Relaxed structures from a DFT study of the 180° domain wall on (11-20) in wurtzite Al0.792Sc0.208N

They can include metastable forms and reference structures, such as a clean host or a free molecule. Learned potentials proposed many of the starting structures, and made any amorphous part.

The alloy with the wall at one place (Al95N120Sc25), relaxed in r2SCAN+rVV10:
240
Lattice="10.0193 0 -0.0031 0 11.0776 -0.0022 -0.0077 2.7639 24.0657" pbc="T T T"
N 7.963 8.467 0.694
N 7.787 3.021 0.813
Al 9.76 3.062 0.834
N 0.291 4.847 0.82
Al 7.321 4.88 0.797
Al 9.849 8.523 0.765
N 2.737 8.631 0.838
N 0.188 10.433 0.824
Al 2.167 10.421 0.831
Sc 7.558 10.424 0.781
N 2.708 3.075 0.852
Sc 4.835 3.15 0.919
Al 2.2 4.871 0.866
N 5.419 5.092 0.897
Al 4.674 8.568 0.883
N 5.44 10.241 0.856
N 2.71 0.311 2.347
N 7.956 5.718 2.319
N 0.367 7.57 2.291
Al 2.189 2.134 2.397
N 0.29 2.165 2.415
N 2.772 5.802 2.426
Al 4.68 5.845 2.438
Al 9.812 5.768 2.379
Sc 7.247 7.632 2.366
Al 2.26 7.657 2.376
Al 9.772 0.347 2.469
Al 7.321 2.12 2.488
N 5.15 7.662 2.453
Sc 4.819 11.304 2.467
N 7.871 0.323 2.586
N 5.449 2.158 2.593
N 2.761 8.686 3.922
N 2.797 3.024 3.979
Al 2.227 4.838 4.001
N 0.29 4.895 4.049
N 5.234 4.87 3.963
Al 4.71 8.576 4.029
Sc 9.88 8.603 4.027
Al 2.243 10.53 3.971
N 7.93 2.926 4.075
Al 9.8 3.03 4.051
Al 4.722 3.054 4.058
Sc 7.326 4.868 4.052
N 7.816 8.629 4.095
Al 7.281 10.443 4.125
N 0.361 10.616 4.052
N 5.384 10.329 4.208
N 5.27 7.527 5.517
N 2.9 11.462 5.469
Al 7.261 2.118 5.633
Al 2.262 2.156 5.596
N 5.346 2.159 5.609
N 2.848 5.583 5.604
Al 4.742 5.699 5.567
Al 7.231 7.671 5.604
Al 4.783 11.431 5.609
N 7.848 11.412 5.648
Al 9.741 11.43 5.631
N 0.362 2.15 5.654
Al 9.776 5.796 5.695
Sc 2.373 7.589 5.67
N 7.888 5.899 5.786
N 0.31 7.595 5.775
N 5.405 4.779 7.067
N 7.734 8.725 7.096
N 2.837 2.996 7.247
Al 4.762 3.011 7.195
N 7.867 3.011 7.207
Al 9.771 3.022 7.234
N 0.316 4.836 7.247
Al 2.223 4.815 7.205
Al 7.289 4.821 7.224
Al 9.698 8.626 7.209
N 0.208 10.457 7.218
Sc 2.301 10.512 7.226
Al 7.263 10.564 7.212
N 5.343 10.683 7.226
Sc 4.927 8.654 7.261
N 2.863 8.576 7.381
N 2.74 5.86 8.699
N 0.333 2.124 8.833
N 5.357 2.195 8.813
Al 7.265 2.157 8.809
Al 9.738 5.728 8.827
Sc 4.836 5.761 8.802
N 0.181 7.647 8.823
Al 2.167 7.657 8.842
Sc 7.454 7.65 8.833
Al 4.776 11.446 8.837
N 7.843 11.426 8.804
Al 9.74 11.385 8.811
Al 2.25 2.112 8.858
N 7.808 5.595 8.87
N 5.409 7.678 8.981
N 2.885 11.43 8.968
N 5.379 10.353 10.25
Al 7.266 10.494 10.344
Al 4.752 3.02 10.417
N 7.853 3.001 10.41
Al 9.743 3.02 10.427
N 0.228 4.853 10.434
N 2.764 8.592 10.428
Al 4.7 8.595 10.433
Al 9.813 8.651 10.424
N 7.967 8.79 10.427
N 0.346 10.471 10.375
N 2.865 2.902 10.455
Al 7.245 4.789 10.499
Sc 2.285 4.872 10.457
Al 2.243 10.454 10.455
N 5.297 4.831 10.605
N 5.393 2.135 11.882
N 7.774 11.402 11.933
Al 9.742 11.37 11.925
Al 2.252 2.039 12.013
N 0.318 2.101 12.01
Al 7.286 2.124 11.967
N 7.854 5.694 12.025
Al 9.766 5.811 11.989
N 0.274 7.636 11.959
Al 2.236 7.683 12.013
N 5.206 7.723 12.037
Sc 7.335 7.689 12.001
Sc 4.879 11.293 12
N 2.78 5.925 12.128
Al 4.706 5.912 12.067
N 2.75 11.31 12.058
N 9.787 10.337 13.503
N 7.418 3.043 13.612
Al 0.386 8.575 13.613
Al 7.881 10.481 13.595
Al 0.435 3.104 13.652
N 2.412 3.07 13.658
Sc 5.298 3.108 13.659
Al 7.976 4.798 13.676
Al 2.872 4.94 13.73
N 9.92 4.891 13.654
N 4.765 5.058 13.715
N 2.317 8.596 13.667
Al 5.35 8.607 13.723
N 7.233 8.767 13.716
Al 2.887 10.389 13.704
N 4.776 10.349 13.834
N 9.862 7.581 15.103
N 7.331 11.489 15.084
Al 7.915 2.2 15.208
N 9.813 2.313 15.23
N 7.287 5.585 15.248
Al 0.421 5.79 15.242
Al 2.936 7.662 15.211
Sc 0.324 11.402 15.197
N 2.397 11.381 15.218
Al 5.416 11.364 15.249
Al 2.909 2.118 15.266
N 2.323 5.835 15.309
Al 5.399 5.779 15.277
N 4.886 7.623 15.274
Sc 7.806 7.581 15.252
N 4.791 2.048 15.369
N 2.424 8.684 16.724
N 2.299 3.048 16.808
Al 0.394 3.095 16.848
Al 2.906 4.835 16.84
N 4.822 4.83 16.812
N 9.815 4.907 16.845
Sc 0.341 8.584 16.847
Al 2.988 10.486 16.781
Al 5.414 3.015 16.852
N 7.328 3.003 16.86
Al 7.913 4.821 16.862
Al 5.4 8.526 16.874
N 4.981 10.422 16.868
Sc 7.71 10.477 16.885
N 9.756 10.522 16.943
N 7.326 8.46 17.031
N 2.289 11.457 18.252
N 4.805 2.133 18.4
Al 2.894 2.158 18.391
N 9.826 2.173 18.44
N 2.252 5.584 18.436
Al 5.432 5.721 18.373
N 4.87 7.509 18.355
Sc 2.811 7.561 18.441
Al 0.4 11.437 18.418
Al 7.917 2.159 18.469
Al 0.377 5.704 18.481
N 7.358 5.742 18.464
Al 7.969 7.563 18.54
Al 5.399 11.421 18.459
N 9.896 7.531 18.585
N 7.301 11.464 18.639
Al 5.397 3.041 19.948
N 4.769 4.811 19.875
N 4.77 10.472 19.912
Al 0.398 3.032 20.04
N 2.284 2.989 20.025
N 7.324 3.061 20.027
Al 2.878 4.798 20.023
Sc 5.43 8.575 20.026
Sc 2.717 10.465 20.029
N 9.99 10.452 20.037
N 9.845 4.842 20.083
Al 7.939 4.86 20.058
Al 0.374 8.528 20.13
N 7.543 8.594 20.088
Al 8.031 10.453 20.065
N 2.265 8.472 20.195
N 4.712 13.252 21.451
N 2.352 5.772 21.644
Sc 5.34 5.814 21.608
N 7.436 5.842 21.617
Sc 5.382 11.346 21.648
N 7.494 11.348 21.647
Al 2.843 13.227 21.635
Al 7.957 13.21 21.581
N 9.863 13.202 21.629
Al 0.422 5.79 21.651
Al 7.994 7.644 21.672
N 9.882 7.613 21.709
Al 0.414 11.378 21.684
Al 2.874 7.641 21.757
N 4.752 7.765 21.793
N 2.303 11.437 21.811
N 7.393 3.133 23.055
Sc 5.292 3.012 23.199
Al 0.369 3.072 23.201
N 2.315 3.057 23.245
Al 7.953 4.895 23.168
N 9.881 4.884 23.232
Al 0.418 8.562 23.241
N 7.371 8.572 23.185
Al 8.017 10.338 23.151
N 9.93 10.36 23.17
Al 2.817 4.884 23.269
N 4.709 4.9 23.261
N 2.315 8.578 23.297
Al 5.425 8.658 23.291
Al 2.846 10.393 23.283
N 4.757 10.375 23.353

The alloy with the wall at one place (Al95N120Sc25), relaxed in r2SCAN+rVV10:
240
Lattice="10.0193 0 -0.0054 0 11.0776 0.0015 -0.0132 2.7719 24.0666" pbc="T T T"
N 0.418 10.33 0.674
N 7.745 3.034 0.812
N 2.764 3.092 0.791
Sc 4.881 3.116 0.827
Al 9.734 3.099 0.811
N 0.274 4.872 0.803
Al 7.295 4.857 0.848
N 2.866 8.611 0.824
Al 9.809 8.59 0.758
Al 2.298 10.39 0.797
Al 7.261 10.485 0.839
Al 2.199 4.891 0.881
N 5.387 5.084 0.888
Al 4.762 8.592 0.89
N 7.914 8.759 0.903
N 5.341 10.353 0.989
N 0.35 7.56 2.247
Sc 9.898 0.341 2.336
N 7.851 0.385 2.305
Al 2.252 7.634 2.324
N 2.747 0.332 2.353
Al 7.258 2.139 2.431
Al 2.248 2.197 2.375
N 0.36 2.34 2.405
N 7.92 5.639 2.428
N 2.801 5.795 2.45
Al 4.709 5.832 2.436
Al 9.792 5.751 2.391
N 5.203 7.649 2.437
Al 4.694 11.339 2.445
N 5.36 2.024 2.53
Sc 7.29 7.609 2.457
N 5.355 4.836 3.931
N 2.71 8.644 3.9
N 2.837 3.042 3.975
Al 4.748 3.028 3.996
N 7.86 3.026 4.02
Al 9.769 3.094 4.024
Al 2.239 4.84 4.014
Al 7.27 4.829 4.004
N 0.335 4.919 4.047
Al 4.659 8.582 3.967
N 5.168 10.403 4.009
Al 2.274 10.511 3.985
Sc 7.268 10.469 4.026
Sc 9.929 8.549 4.053
N 0.37 10.551 4.145
N 7.869 8.525 4.175
N 5.276 7.525 5.446
Al 4.779 5.692 5.513
Al 4.736 11.426 5.534
N 2.853 11.461 5.505
N 5.339 2.149 5.552
N 0.348 2.175 5.616
Al 2.251 2.169 5.576
Al 7.252 2.174 5.613
N 2.886 5.573 5.621
N 7.835 5.766 5.594
Al 7.236 7.572 5.627
Al 9.743 5.763 5.65
Sc 2.357 7.557 5.67
Al 9.753 11.438 5.665
N 7.877 11.483 5.715
N 0.289 7.549 5.819
N 5.399 4.829 7.044
N 5.403 10.539 7.029
Al 4.753 3.057 7.104
N 2.825 3.009 7.224
Al 9.764 3.048 7.191
N 7.88 3.071 7.155
Al 2.214 4.817 7.227
N 0.306 4.858 7.235
Al 7.282 4.867 7.174
Sc 4.939 8.577 7.213
N 7.703 8.565 7.233
N 0.136 10.418 7.249
Sc 2.227 10.455 7.222
Al 7.304 10.48 7.191
Al 9.664 8.559 7.266
N 2.877 8.522 7.385
N 5.445 2.235 8.615
Al 7.308 2.167 8.712
N 0.28 2.108 8.781
Al 2.187 2.143 8.827
N 2.686 5.786 8.826
Sc 4.785 5.814 8.776
N 7.829 5.84 8.76
Al 9.754 5.819 8.798
N 0.263 7.661 8.846
Sc 4.846 11.388 8.801
N 7.756 11.358 8.83
Al 9.686 11.36 8.837
Al 2.166 7.629 8.875
Al 7.29 7.663 8.885
N 2.775 11.447 8.936
N 5.425 7.727 9.012
N 7.875 3.128 10.219
Al 9.806 3.079 10.341
Sc 4.799 3.043 10.351
N 2.677 3.073 10.409
N 0.252 4.905 10.396
Al 2.165 4.881 10.406
N 5.458 4.907 10.423
Al 7.36 4.91 10.353
N 2.71 8.591 10.408
N 7.897 8.586 10.398
Al 9.802 8.628 10.401
Al 7.219 10.335 10.362
N 0.288 10.442 10.37
Al 2.217 10.416 10.398
Al 4.652 8.613 10.45
N 5.309 10.315 10.477
N 7.278 11.323 11.925
Al 2.829 2.066 12.042
N 9.956 2.138 12.031
Sc 7.835 2.155 12.027
N 7.553 5.785 12.046
Al 8.001 7.609 12.028
Al 0.409 11.369 12.027
N 4.773 1.94 12.065
Al 0.353 5.838 12.069
N 2.311 5.836 12.06
Sc 5.42 5.933 12.146
Al 2.805 7.671 12.089
N 9.92 7.662 12.06
N 4.68 7.81 12.113
N 2.336 11.327 12.053
Al 5.373 11.277 12.067
N 7.203 8.427 13.493
N 9.853 10.348 13.487
Al 0.432 3.097 13.629
N 2.372 3.064 13.609
Al 2.84 4.925 13.649
Al 0.443 8.572 13.636
Al 5.334 8.588 13.646
Al 2.926 10.446 13.616
Sc 7.797 10.376 13.593
Sc 5.274 3.028 13.732
Al 7.972 4.879 13.684
N 9.883 4.918 13.658
N 2.342 8.609 13.684
N 4.887 10.436 13.695
N 7.337 3.115 13.772
N 4.699 4.973 13.788
N 2.322 11.439 15.102
Al 2.872 2.153 15.231
N 9.781 2.317 15.227
N 2.303 5.829 15.232
Al 2.911 7.618 15.23
N 4.87 7.648 15.249
N 9.887 7.67 15.225
Sc 0.265 11.393 15.217
Al 7.894 2.214 15.323
N 7.277 5.667 15.271
Al 0.411 5.837 15.261
Al 5.374 5.801 15.304
Sc 7.811 7.634 15.275
Al 5.423 11.34 15.306
N 7.387 11.435 15.37
N 4.775 2.031 15.464
N 2.228 3.172 16.67
Al 0.359 3.151 16.806
Al 2.882 4.929 16.809
N 2.259 8.374 16.819
N 4.847 10.322 16.761
Sc 2.785 10.361 16.811
Al 5.422 3.106 16.885
N 7.341 3.097 16.904
N 4.794 4.896 16.85
Al 7.904 4.894 16.874
N 9.809 4.963 16.857
Al 0.381 8.498 16.877
Al 5.393 8.543 16.851
Al 7.935 10.454 16.921
N 7.3 8.66 17.028
N 9.881 10.342 16.984
N 4.749 7.544 18.304
Sc 2.773 2.25 18.441
N 9.908 2.172 18.43
Al 5.385 5.782 18.419
N 7.307 5.809 18.44
Al 2.866 7.57 18.396
Sc 5.338 11.44 18.432
N 7.421 11.487 18.38
Al 7.95 2.202 18.457
N 4.838 2.349 18.464
N 2.297 5.747 18.466
Al 0.388 5.8 18.472
Al 7.927 7.616 18.496
N 9.837 7.62 18.47
Al 0.409 11.362 18.511
N 2.316 11.34 18.556
N 2.344 8.597 19.925
Al 5.424 3.127 20.037
N 7.351 3.105 20.046
Al 7.896 4.918 20.037
N 9.791 4.913 20.044
Al 0.42 8.572 20.027
Al 0.353 3.097 20.075
Al 2.892 4.898 20.085
N 4.824 4.955 20.052
N 7.407 8.415 20.108
Sc 5.322 8.494 20.053
Al 2.854 10.431 20.096
Sc 7.911 10.429 20.051
N 9.981 10.432 20.093
N 4.762 10.45 20.146
N 2.223 3.146 20.188
N 4.732 13.166 21.454
Al 5.442 5.823 21.642
Al 5.347 11.415 21.621
N 7.215 11.559 21.593
Al 2.864 13.206 21.615
N 9.831 13.209 21.626
Al 7.909 13.284 21.646
N 2.227 5.681 21.661
Al 0.359 5.767 21.662
N 7.359 5.774 21.657
Sc 2.767 7.649 21.736
Al 7.978 7.576 21.686
N 9.935 7.645 21.666
Al 0.428 11.375 21.682
N 2.332 11.367 21.699
N 4.831 7.593 21.819
N 4.76 4.944 23.105
N 2.435 3.046 23.232
Sc 5.212 3.006 23.214
Al 0.439 3.053 23.176
N 7.339 3.068 23.226
Al 7.893 4.841 23.227
Al 2.863 4.883 23.215
N 9.827 4.852 23.247
N 7.361 8.448 23.221
N 9.832 10.437 23.179
N 4.931 10.469 23.248
Sc 7.723 10.475 23.234
Al 5.431 8.615 23.257
Al 0.359 8.657 23.262
Al 2.929 10.462 23.257
N 2.281 8.736 23.404

The alloy with the wall at one place (Al95N120Sc25), relaxed in r2SCAN+rVV10:
240
Lattice="10.0193 0 0 0 11.0776 0 -0.0261 2.7753 24.0662" pbc="T T T"
N 0.42 10.331 0.674
N 7.749 3.036 0.811
N 2.766 3.093 0.789
Sc 4.884 3.118 0.824
Al 9.737 3.1 0.816
N 0.276 4.874 0.801
Al 7.298 4.859 0.847
N 2.868 8.611 0.825
Al 9.812 8.592 0.763
Al 2.3 10.39 0.798
Al 7.264 10.487 0.838
Al 2.201 4.892 0.879
N 5.39 5.086 0.886
Al 4.764 8.593 0.891
N 7.916 8.761 0.903
N 5.344 10.354 0.989
N 0.352 7.563 2.248
Sc 9.901 0.342 2.342
N 7.854 0.387 2.305
Al 2.253 7.635 2.325
N 2.748 0.332 2.354
Al 7.261 2.141 2.431
Al 2.25 2.199 2.374
N 0.362 2.342 2.406
N 7.922 5.642 2.428
N 2.803 5.797 2.446
Al 4.711 5.834 2.433
Al 9.794 5.753 2.394
N 5.205 7.65 2.439
Al 4.695 11.34 2.442
N 5.363 2.025 2.525
Sc 7.292 7.612 2.458
N 5.356 4.837 3.925
N 2.712 8.643 3.903
N 2.839 3.044 3.972
Al 4.752 3.028 3.991
N 7.862 3.03 4.022
Al 9.77 3.098 4.031
Al 2.241 4.843 4.011
Al 7.271 4.833 4.005
N 0.337 4.923 4.045
Al 4.661 8.583 3.97
N 5.168 10.404 4.007
Al 2.278 10.511 3.99
Sc 7.268 10.472 4.026
Sc 9.931 8.551 4.06
N 0.373 10.551 4.145
N 7.869 8.529 4.177
N 5.344 2.147 5.542
Al 4.782 5.694 5.505
N 5.277 7.528 5.451
Al 4.736 11.427 5.535
N 2.853 11.46 5.512
N 0.347 2.18 5.619
Al 2.249 2.168 5.569
Al 7.257 2.175 5.615
N 2.888 5.579 5.616
N 7.835 5.769 5.597
Al 9.741 5.769 5.65
Al 7.237 7.577 5.63
Sc 2.357 7.562 5.676
Al 9.763 11.442 5.668
N 7.886 11.485 5.712
N 0.29 7.554 5.825
N 5.406 4.817 7.026
N 5.411 10.53 7.02
Al 4.739 3.06 7.082
N 2.823 3.018 7.207
Al 9.772 3.05 7.212
N 7.888 3.075 7.168
Al 2.205 4.82 7.219
N 0.307 4.856 7.22
Al 7.283 4.868 7.182
Sc 4.925 8.578 7.221
N 7.719 8.573 7.235
Al 7.306 10.478 7.182
Al 9.667 8.572 7.28
N 0.151 10.431 7.255
Sc 2.248 10.464 7.254
N 2.868 8.526 7.4
N 5.389 2.23 8.579
Al 7.277 2.18 8.696
Sc 4.767 5.817 8.737
N 0.306 2.117 8.787
Al 2.256 2.119 8.794
N 2.632 5.802 8.801
N 7.836 5.821 8.762
Al 9.805 5.83 8.773
N 0.217 7.672 8.848
Sc 4.946 11.37 8.817
N 7.725 11.389 8.804
Al 9.701 11.408 8.804
Al 2.159 7.626 8.867
Al 7.314 7.632 8.856
N 2.824 11.44 8.945
N 5.425 7.695 8.97
N 7.39 3.149 10.305
Sc 5.254 3.049 10.418
Al 7.989 4.89 10.426
N 9.92 4.886 10.448
Al 7.904 10.389 10.433
N 9.82 10.448 10.434
Al 0.443 3.074 10.451
N 2.38 3.065 10.452
Al 2.784 4.914 10.49
N 4.67 4.934 10.524
Al 0.346 8.631 10.496
N 2.259 8.601 10.496
N 7.429 8.575 10.5
Al 2.922 10.372 10.504
Al 5.475 8.607 10.579
N 4.81 10.307 10.591
N 7.22 11.315 11.877
N -0.004 2.121 12.042
Al 2.841 2.07 12.03
Sc 7.92 2.145 11.994
Al 0.389 5.83 12.045
N 7.502 5.772 12.029
Al 7.989 7.613 12.024
Al 2.858 7.702 12.048
Al 0.448 11.324 11.988
N 2.335 11.308 12.037
N 4.732 1.939 12.059
N 2.298 5.856 12.068
Sc 5.399 5.891 12.112
N 9.874 7.654 12.058
N 4.726 7.811 12.085
Al 5.354 11.275 12.058
N 7.212 8.43 13.518
N 9.848 10.342 13.481
Al 0.451 3.098 13.646
N 2.387 3.069 13.614
N 9.883 4.917 13.65
Al 0.444 8.562 13.634
Al 2.932 10.442 13.626
Sc 7.778 10.384 13.585
Sc 5.271 3.018 13.723
N 7.349 3.088 13.737
Al 2.847 4.931 13.66
Al 7.966 4.868 13.673
N 2.358 8.601 13.674
Al 5.336 8.579 13.664
N 4.899 10.435 13.711
N 4.71 4.976 13.792
N 2.322 11.44 15.1
Al 2.879 2.153 15.232
N 9.786 2.315 15.233
N 2.304 5.827 15.237
Al 2.911 7.615 15.229
N 9.897 7.666 15.229
Sc 0.263 11.387 15.206
Al 7.897 2.211 15.312
N 7.284 5.656 15.264
Al 0.411 5.831 15.255
Al 5.382 5.799 15.303
N 4.868 7.643 15.257
Sc 7.822 7.627 15.283
Al 5.429 11.338 15.313
N 7.395 11.431 15.369
N 4.782 2.031 15.462
N 2.233 3.17 16.672
Al 0.363 3.148 16.808
Al 2.886 4.928 16.811
N 2.264 8.374 16.82
N 4.849 10.322 16.768
Sc 2.787 10.362 16.812
Al 5.426 3.106 16.883
N 7.345 3.093 16.896
N 4.799 4.895 16.851
Al 7.909 4.889 16.87
N 9.813 4.96 16.861
Al 0.387 8.497 16.877
Al 5.395 8.543 16.855
Al 7.941 10.451 16.92
N 7.303 8.658 17.03
N 9.887 10.341 16.985
N 4.753 7.542 18.306
Sc 2.778 2.248 18.442
N 9.911 2.171 18.436
Al 5.388 5.781 18.418
N 7.311 5.806 18.437
Al 2.87 7.57 18.396
Sc 5.343 11.44 18.436
N 7.426 11.485 18.378
Al 7.953 2.201 18.453
N 4.843 2.348 18.462
N 2.3 5.747 18.466
Al 0.391 5.799 18.47
Al 7.931 7.614 18.496
N 9.84 7.619 18.474
Al 0.411 11.361 18.509
N 2.318 11.34 18.557
N 2.347 8.597 19.925
Al 5.427 3.126 20.036
N 7.355 3.104 20.043
Al 7.899 4.917 20.035
N 9.794 4.912 20.049
Al 0.423 8.571 20.026
Al 0.356 3.096 20.074
Al 2.895 4.898 20.084
N 4.827 4.954 20.052
N 7.411 8.414 20.108
Sc 5.326 8.494 20.053
Al 2.857 10.43 20.096
N 4.764 10.449 20.148
Sc 7.915 10.428 20.05
N 9.984 10.431 20.097
N 2.226 3.146 20.188
N 4.734 13.166 21.453
Al 5.445 5.822 21.642
Al 5.35 11.415 21.622
N 7.218 11.559 21.592
Al 2.867 13.206 21.615
N 9.834 13.209 21.631
Al 7.912 13.285 21.644
N 2.229 5.681 21.66
Al 0.362 5.767 21.661
N 7.362 5.774 21.655
Sc 2.77 7.649 21.736
Al 7.981 7.576 21.686
N 9.938 7.644 21.67
Al 0.431 11.376 21.682
N 2.334 11.367 21.699
N 4.834 7.593 21.819
N 4.762 4.943 23.104
N 2.437 3.046 23.232
Sc 5.215 3.006 23.213
Al 0.441 3.054 23.176
N 7.342 3.068 23.224
Al 7.896 4.842 23.227
Al 2.865 4.883 23.214
N 7.364 8.45 23.22
N 9.835 10.438 23.184
N 4.933 10.47 23.248
Sc 7.726 10.476 23.234
N 9.831 4.853 23.252
Al 5.434 8.616 23.256
Al 0.361 8.658 23.26
Al 2.931 10.463 23.258
N 2.283 8.737 23.402

The alloy with the wall at one place (Al95N120Sc25), relaxed in r2SCAN+rVV10:
240
Lattice="10.0193 0 0 0 11.0776 0 -0.0261 2.7753 24.0662" pbc="T T T"
N 0.426 10.33 0.678
N 7.753 3.035 0.816
N 2.771 3.093 0.796
Sc 4.888 3.117 0.833
Al 9.742 3.1 0.821
N 0.282 4.873 0.807
N 2.872 8.611 0.829
Al 9.817 8.591 0.768
Al 2.305 10.39 0.801
Al 7.268 10.486 0.842
Al 2.207 4.892 0.885
Al 7.301 4.858 0.852
N 5.394 5.084 0.892
Al 4.769 8.592 0.894
N 7.921 8.761 0.907
N 5.348 10.353 0.993
Sc 9.906 0.341 2.345
N 7.859 0.386 2.306
N 0.358 7.56 2.252
Al 2.259 7.633 2.329
N 2.755 0.332 2.358
Al 7.266 2.139 2.433
Al 2.256 2.197 2.38
N 0.369 2.34 2.409
N 7.928 5.639 2.431
Al 4.716 5.832 2.439
Al 9.8 5.751 2.401
N 5.21 7.648 2.44
Al 4.7 11.339 2.447
N 5.368 2.023 2.535
N 2.808 5.795 2.455
Sc 7.297 7.608 2.459
N 5.362 4.835 3.932
N 2.718 8.642 3.906
N 2.846 3.042 3.98
Al 4.756 3.027 4.001
N 7.867 3.027 4.021
Al 9.776 3.094 4.032
Al 2.247 4.84 4.019
Al 7.278 4.829 4.006
Al 4.667 8.581 3.969
N 5.175 10.402 4.011
Al 2.283 10.51 3.99
Sc 7.275 10.467 4.023
N 0.344 4.918 4.051
Sc 9.939 8.547 4.063
N 0.38 10.548 4.145
N 7.879 8.525 4.175
N 5.287 7.523 5.445
Al 4.786 5.691 5.511
Al 4.743 11.427 5.536
N 2.861 11.46 5.511
N 5.346 2.148 5.557
N 0.357 2.174 5.617
Al 2.26 2.169 5.58
Al 7.26 2.171 5.612
N 2.892 5.573 5.628
N 7.845 5.765 5.593
Al 7.248 7.571 5.626
Al 9.752 5.76 5.659
Sc 2.364 7.557 5.678
Al 9.766 11.437 5.669
N 7.89 11.482 5.707
N 0.299 7.545 5.825
N 5.408 4.825 7.038
N 5.413 10.54 7.029
Al 4.763 3.054 7.111
N 2.833 3.008 7.23
Al 9.768 3.043 7.198
N 7.885 3.071 7.15
Al 2.22 4.818 7.237
N 0.312 4.854 7.242
Al 7.29 4.866 7.171
Sc 4.943 8.579 7.207
N 7.723 8.569 7.227
N 0.158 10.415 7.246
Sc 2.25 10.46 7.238
Al 7.315 10.479 7.18
Al 9.686 8.558 7.279
N 2.883 8.524 7.395
N 5.447 2.243 8.632
Al 7.318 2.177 8.713
N 0.285 2.095 8.776
Al 2.187 2.134 8.819
N 2.689 5.782 8.84
Sc 4.797 5.802 8.765
N 7.832 5.843 8.751
Al 9.761 5.822 8.801
Al 9.701 11.347 8.832
Sc 4.892 11.386 8.809
N 7.762 11.355 8.808
Al 2.193 7.636 8.893
N 0.276 7.667 8.863
Al 7.299 7.664 8.863
N 5.432 7.729 8.994
N 2.809 11.446 8.956
N 7.927 3.15 10.202
Al 9.807 3.076 10.347
Sc 4.73 3.008 10.378
N 2.614 3.066 10.428
N 0.243 4.926 10.424
Al 2.135 4.906 10.447
N 5.48 4.858 10.404
Al 7.342 4.917 10.35
N 7.881 8.565 10.416
N 0.342 10.411 10.372
Al 2.242 10.43 10.447
Al 7.254 10.365 10.378
N 2.799 8.587 10.452
Al 4.713 8.617 10.473
Al 9.769 8.585 10.453
N 5.378 10.354 10.539
N 7.922 11.299 11.792
Sc 7.489 2.164 11.947
Al 7.218 7.65 11.941
Al 9.788 11.313 11.918
N 5.383 1.962 11.977
N 0.202 2.118 12.005
Al 2.172 2.079 11.99
N 2.704 5.813 12.006
N 7.773 5.824 11.999
Sc 4.834 5.854 12.038
Al 9.734 5.865 12
N 0.314 7.648 12.005
Al 2.238 7.638 12.004
N 5.294 7.8 12.014
Al 4.77 11.314 12.011
N 2.813 11.357 12.005
N 9.866 10.336 13.52
N 2.345 3.059 13.62
N 7.284 8.488 13.59
Sc 7.745 10.422 13.598
Sc 5.271 3.006 13.737
Al 0.372 3.129 13.67
Al 2.824 4.897 13.684
Al 7.908 4.884 13.714
N 9.846 4.935 13.666
Al 0.429 8.581 13.663
N 2.386 8.596 13.669
Al 5.377 8.6 13.687
Al 2.917 10.42 13.655
N 4.92 10.44 13.706
N 7.354 3.115 13.788
N 4.711 4.941 13.836
N 2.318 11.433 15.105
Al 2.862 2.149 15.233
N 2.296 5.825 15.234
Al 2.918 7.613 15.222
N 9.916 7.668 15.243
Sc 0.262 11.394 15.211
Al 7.891 2.223 15.337
N 9.775 2.322 15.251
N 7.272 5.68 15.292
Al 0.407 5.837 15.257
Al 5.383 5.804 15.312
N 4.867 7.646 15.251
Sc 7.849 7.64 15.308
Al 5.427 11.343 15.321
N 7.385 11.455 15.395
N 4.762 2.024 15.474
N 2.229 3.173 16.675
Al 0.36 3.155 16.82
Al 2.884 4.93 16.817
N 2.273 8.374 16.819
N 4.848 10.321 16.769
Sc 2.787 10.363 16.822
Al 5.417 3.11 16.89
N 7.336 3.105 16.918
N 4.793 4.901 16.863
Al 7.904 4.897 16.886
N 9.809 4.967 16.868
Al 0.397 8.502 16.889
Al 5.397 8.543 16.858
Al 7.941 10.46 16.931
N 7.302 8.669 17.048
N 9.889 10.344 16.994
N 4.755 7.545 18.311
N 9.91 2.175 18.444
Sc 2.777 2.252 18.447
Al 5.389 5.784 18.427
Al 2.873 7.571 18.4
Sc 5.344 11.442 18.439
N 7.426 11.492 18.391
Al 7.95 2.207 18.466
N 4.84 2.35 18.471
N 2.299 5.749 18.472
Al 0.391 5.803 18.477
N 7.311 5.814 18.451
Al 7.932 7.621 18.508
N 9.843 7.623 18.482
Al 0.412 11.365 18.516
N 2.319 11.344 18.564
N 2.35 8.599 19.929
Al 5.428 3.129 20.044
Al 7.901 4.921 20.045
Al 0.426 8.575 20.034
Al 0.357 3.099 20.082
N 7.355 3.108 20.055
Al 2.897 4.9 20.09
N 9.796 4.915 20.056
N 4.828 4.957 20.061
N 7.413 8.418 20.12
Sc 5.329 8.496 20.058
Al 2.86 10.433 20.102
Sc 7.917 10.431 20.059
N 9.986 10.434 20.104
N 2.228 3.148 20.194
N 4.767 10.452 20.152
N 4.737 13.167 21.46
Al 5.447 5.825 21.649
Al 5.353 11.416 21.627
N 7.22 11.561 21.6
Al 2.87 13.207 21.62
N 9.836 13.21 21.638
N 2.232 5.683 21.667
Al 0.366 5.769 21.668
N 7.364 5.777 21.664
Al 7.984 7.578 21.694
N 9.942 7.646 21.677
Sc 2.773 7.651 21.74
Al 0.434 11.377 21.688
N 2.337 11.368 21.705
Al 7.914 13.287 21.652
N 4.836 7.595 21.824
N 4.766 4.945 23.111
N 2.441 3.047 23.237
Sc 5.218 3.007 23.219
Al 0.446 3.054 23.181
N 7.345 3.07 23.231
Al 7.9 4.842 23.233
Al 2.869 4.885 23.22
N 7.367 8.45 23.228
N 9.839 10.438 23.189
Sc 7.73 10.476 23.239
N 9.834 4.853 23.258
Al 5.438 8.616 23.262
Al 0.366 8.658 23.267
Al 2.935 10.463 23.262
N 4.937 10.469 23.252
N 2.288 8.737 23.409
